Relaxed structures: P21/c As2Se3(010) on Pbam PbZrO3(100)

2 cells of As2Se3(010) on 1 of PbZrO3(100), with [100] along [001]; the film is strained by −2.5% and −5.0% in the plane and +2.1% along its normal. The learned potential PET-MAD placed the film on the substrate, for up to three pairs of terminations. DFT then relaxed up to 6 Å on each side of the interface, with the rest of the substrate held and the rest of the film rigid, and the same atoms of each slab alone.

The strained slab of P21/c As2Se3(010) alone (40 As and 60 Se atoms), relaxed in r2SCAN+rVV10:
100
Lattice="8.193 0 0 0 11.8044 0 0 0 38.4" pbc="T T F"
Se 2.441 3.29 7.401
Se 6.538 3.289 7.402
Se 2.466 8.505 7.597
Se 6.562 8.506 7.598
As 3.933 1.597 8.275
As 8.031 1.596 8.275
Se 0.487 5.92 8.425
Se 4.584 5.92 8.426
As 3.971 10.193 8.48
As 8.069 10.193 8.479
Se 2.526 0.025 9.54
Se 6.622 0.025 9.539
As 1.938 4.291 9.514
As 6.035 4.291 9.514
As 1.893 7.468 9.661
As 5.989 7.468 9.662
Se 0.405 2.618 10.349
Se 4.501 2.619 10.349
Se 0.406 9.176 10.581
Se 4.502 9.176 10.581
Se 0.013 5.634 12.439
Se 4.109 5.634 12.439
Se 0.008 0.359 12.776
Se 4.104 0.359 12.776
As 2.611 7.326 13.355
As 6.708 7.326 13.355
Se 1.974 2.939 13.564
Se 6.07 2.939 13.564
As 2.567 10.52 13.631
As 6.664 10.52 13.631
As 0.52 4.614 14.572
As 4.616 4.614 14.572
Se 4.023 8.849 14.642
Se 8.119 8.849 14.642
As 0.559 1.414 14.852
As 4.656 1.414 14.852
Se 2.054 6.26 15.424
Se 6.151 6.26 15.424
Se 2.059 11.53 15.768
Se 6.156 11.53 15.768
Se 2.252 3.276 17.539
Se 6.349 3.276 17.539
Se 2.265 8.57 17.88
Se 6.362 8.57 17.88
As 3.749 1.586 18.451
As 7.846 1.586 18.451
Se 0.289 5.968 18.658
Se 4.386 5.968 18.658
As 3.807 10.21 18.727
As 7.904 10.21 18.727
Se 2.338 0.064 19.738
Se 6.435 0.064 19.738
As 1.754 4.304 19.669
As 5.851 4.304 19.669
As 1.697 7.495 19.941
As 5.793 7.495 19.941
Se 0.21 2.663 20.514
Se 4.306 2.663 20.514
Se 0.205 9.186 20.861
Se 4.302 9.186 20.861
Se 0.013 5.634 22.636
Se 4.109 5.634 22.636
Se 0.008 0.359 22.973
Se 4.104 0.359 22.973
As 2.611 7.326 23.552
As 6.708 7.326 23.552
Se 1.974 2.939 23.761
Se 6.07 2.939 23.761
As 2.567 10.52 23.828
As 6.664 10.52 23.828
As 0.52 4.614 24.77
As 4.616 4.614 24.77
Se 4.023 8.849 24.839
Se 8.119 8.849 24.839
As 0.559 1.414 25.049
As 4.656 1.414 25.049
Se 2.054 6.26 25.621
Se 6.151 6.26 25.621
Se 2.059 11.53 25.965
Se 6.156 11.53 25.965
Se 2.432 3.248 27.831
Se 6.528 3.248 27.831
Se 2.442 8.512 28.047
Se 6.539 8.512 28.047
As 3.931 1.556 28.756
As 8.027 1.556 28.756
Se 0.448 5.912 28.898
Se 4.545 5.912 28.898
As 3.977 10.174 28.915
As 8.073 10.174 28.915
As 1.918 4.277 29.937
As 6.014 4.277 29.937
Se 2.502 0.007 29.968
Se 6.598 0.007 29.968
As 1.883 7.481 30.119
As 5.979 7.481 30.119
Se 0.388 2.61 30.822
Se 4.484 2.61 30.822
Se 0.364 9.152 31.017
Se 4.461 9.152 31.017

The interface (40 As, 84 O, 28 Pb, 60 Se and 28 Zr atoms), relaxed in r2SCAN+rVV10:
240
Lattice="8.193 0 0 0 11.8044 0 0 0 60.48" pbc="T T F"
O 0.007 1.377 6.902
O 4.104 1.502 6.957
Zr 2.041 1.475 7.495
Zr 6.163 1.473 7.495
Pb 8.182 10.057 7.58
Pb 4.089 4.586 7.769
O 2.058 3.02 8.606
O 6.141 3.011 8.615
O 6.246 11.742 8.691
O 1.964 11.758 8.707
O 2.587 5.87 8.898
O 5.597 5.867 8.898
O 1.409 8.964 8.881
O 6.775 8.955 8.882
Pb 4.096 7.162 10.046
Pb 8.192 7.52 9.981
O 4.095 3.99 10.245
O 8.192 4.584 10.24
Zr 1.996 4.463 10.283
Zr 6.194 4.461 10.282
Zr 2.071 10.354 10.255
Zr 6.12 10.352 10.257
O 4.096 9.983 10.375
Pb 8.191 1.55 10.524
Pb 4.093 1.709 10.593
O 0 10.818 10.667
O 1.896 2.721 11.512
O 6.296 2.724 11.516
O 2.292 5.879 11.768
O 5.897 5.881 11.766
O 1.703 8.872 11.784
O 6.491 8.872 11.782
O 2.407 11.7 11.829
O 5.786 11.702 11.825
O 0 1.11 12.903
Pb 4.096 10.354 12.916
O 4.096 1.858 13.046
Pb 0 10.284 12.959
Zr 2.051 7.371 13.148
Zr 6.142 7.371 13.148
Zr 2.051 1.469 13.248
Zr 6.142 1.469 13.248
O 4.096 7.76 13.349
Pb 0 4.382 13.436
Pb 4.096 4.452 13.479
O 0 7.013 13.492
O 1.786 3.086 14.486
O 6.407 3.086 14.486
O 2.232 0 14.668
O 5.961 0 14.668
O 2.439 5.902 14.668
O 5.754 5.902 14.668
O 1.786 8.718 14.85
O 6.407 8.718 14.85
O 0 4.792 15.844
Pb 0 7.422 15.899
Pb 4.096 7.352 15.856
O 4.096 4.045 15.986
Zr 2.051 10.335 16.088
Zr 6.142 10.335 16.088
Zr 2.051 4.433 16.188
Zr 6.142 4.433 16.188
O 4.096 9.947 16.29
Pb 0 1.52 16.377
Pb 4.096 1.45 16.419
O 0 10.694 16.432
O 1.786 2.816 17.426
O 6.407 2.816 17.426
O 2.439 0 17.608
O 5.754 0 17.608
O 2.232 5.902 17.608
O 5.961 5.902 17.608
O 1.786 8.989 17.79
O 6.407 8.989 17.79
O 0 1.11 18.784
Pb 0 10.284 18.839
Pb 4.096 10.354 18.797
O 4.096 1.858 18.927
Zr 2.051 7.371 19.028
Zr 6.142 7.371 19.028
Zr 2.051 1.469 19.128
Zr 6.142 1.469 19.128
O 4.096 7.76 19.23
Pb 0 4.382 19.317
Pb 4.096 4.452 19.36
O 0 7.013 19.372
O 1.786 3.086 20.367
O 6.407 3.086 20.367
O 2.232 0 20.548
O 5.961 0 20.548
O 2.439 5.902 20.548
O 5.754 5.902 20.548
O 1.786 8.718 20.73
O 6.407 8.718 20.73
O 0 4.792 21.724
Pb 4.096 7.352 21.737
Pb 0 7.422 21.78
O 4.096 4.045 21.867
Zr 2.051 10.335 21.969
Zr 6.142 10.335 21.969
Zr 2.051 4.433 22.068
Zr 6.142 4.433 22.068
Pb 4.107 1.343 22.232
O 4.096 9.947 22.17
Pb 8.189 1.447 22.333
O 0 10.617 22.321
O 2.387 0.127 23.365
O 5.826 0.131 23.367
O 2.279 5.934 23.446
O 5.908 5.938 23.441
O 1.665 2.946 23.461
O 6.536 2.955 23.473
O 1.912 9.107 23.725
O 6.271 9.108 23.732
O 0.009 0.966 24.615
Pb 4.096 10.069 24.627
Pb 8.186 10.224 24.711
O 4.107 1.808 24.857
Zr 1.996 7.344 24.927
Zr 6.181 7.336 24.928
O 4.089 7.797 24.904
Zr 2.097 1.45 24.973
Zr 6.12 1.451 24.993
O 8.184 7.299 25.003
Pb 0.004 4.252 25.134
Pb 4.075 4.635 25.171
O 1.474 2.89 26.295
O 6.798 2.851 26.326
O 2.596 5.95 26.309
O 5.572 5.943 26.311
O 1.951 0.03 26.526
O 6.205 11.803 26.503
O 2.118 8.783 26.613
O 6.043 8.764 26.63
Pb 4.092 7.235 27.443
Pb 0.076 1.835 27.642
Zr 2.012 10.321 27.739
Zr 6.121 10.32 27.739
O 4.076 10.225 28.293
O 8.171 10.281 28.287
Se 2.835 5.066 29.909
Se 6.884 5.082 29.855
Se 2.913 0.097 30.228
Se 6.959 0.059 30.301
As 0.245 6.802 30.603
As 4.342 6.802 30.745
As 0.299 10.114 30.949
As 4.38 10.114 30.943
Se 0.843 2.543 31.122
Se 4.951 2.537 31.076
Se 7.013 8.406 31.827
Se 2.885 8.428 31.869
As 2.351 4.198 32.097
As 6.446 4.196 32.056
As 2.22 0.959 32.377
As 6.267 0.971 32.42
Se 0.797 5.93 32.759
Se 4.9 5.877 32.87
Se 0.755 11.019 33.171
Se 4.798 11.023 33.176
Se 0.415 2.908 34.948
Se 4.511 2.908 34.948
Se 0.41 8.182 35.285
Se 4.507 8.182 35.285
As 3.014 1.216 35.864
As 7.11 1.216 35.864
Se 2.376 5.603 36.074
Se 6.473 5.603 36.074
As 2.97 9.826 36.14
As 7.066 9.826 36.14
As 0.922 3.928 37.082
As 5.019 3.928 37.082
Se 0.329 11.496 37.151
Se 4.425 11.496 37.151
As 0.962 7.127 37.361
As 5.059 7.127 37.361
Se 2.457 2.281 37.933
Se 6.553 2.281 37.933
Se 2.462 8.816 38.278
Se 6.559 8.816 38.278
Se 2.655 5.266 40.048
Se 6.751 5.266 40.048
Se 2.668 11.776 40.389
Se 6.764 11.776 40.389
As 0.055 6.956 40.96
As 4.152 6.956 40.96
Se 0.692 2.573 41.167
Se 4.788 2.573 41.167
As 0.113 10.136 41.236
As 4.21 10.136 41.236
As 2.157 4.237 42.179
As 6.253 4.237 42.179
Se 2.741 8.478 42.248
Se 6.837 8.478 42.248
As 2.099 1.046 42.45
As 6.196 1.046 42.45
Se 0.612 5.878 43.023
Se 4.709 5.878 43.023
Se 0.608 11.16 43.37
Se 4.704 11.16 43.37
Se 0.415 2.908 45.145
Se 4.511 2.908 45.145
Se 0.41 8.182 45.482
Se 4.507 8.182 45.482
As 3.014 1.216 46.061
As 7.11 1.216 46.061
Se 2.376 5.603 46.271
Se 6.473 5.603 46.271
As 2.97 9.826 46.337
As 7.066 9.826 46.337
As 0.922 3.928 47.279
As 5.019 3.928 47.279
Se 0.329 11.496 47.348
Se 4.425 11.496 47.348
As 0.962 7.127 47.558
As 5.059 7.127 47.558
Se 2.457 2.281 48.13
Se 6.553 2.281 48.13
Se 2.462 8.816 48.475
Se 6.559 8.816 48.475
Se 2.834 5.293 50.34
Se 6.931 5.293 50.34
Se 2.845 0.03 50.556
Se 6.941 0.03 50.556
As 0.237 6.986 51.266
As 4.333 6.986 51.266
Se 0.851 2.629 51.407
Se 4.947 2.629 51.407
As 0.283 10.171 51.424
As 4.379 10.171 51.424
As 2.32 4.265 52.446
As 6.417 4.265 52.446
Se 2.904 8.535 52.478
Se 7.001 8.535 52.478
As 2.286 1.06 52.628
As 6.382 1.06 52.628
Se 0.79 5.931 53.332
Se 4.887 5.931 53.332
Se 0.767 11.194 53.527
Se 4.864 11.194 53.527
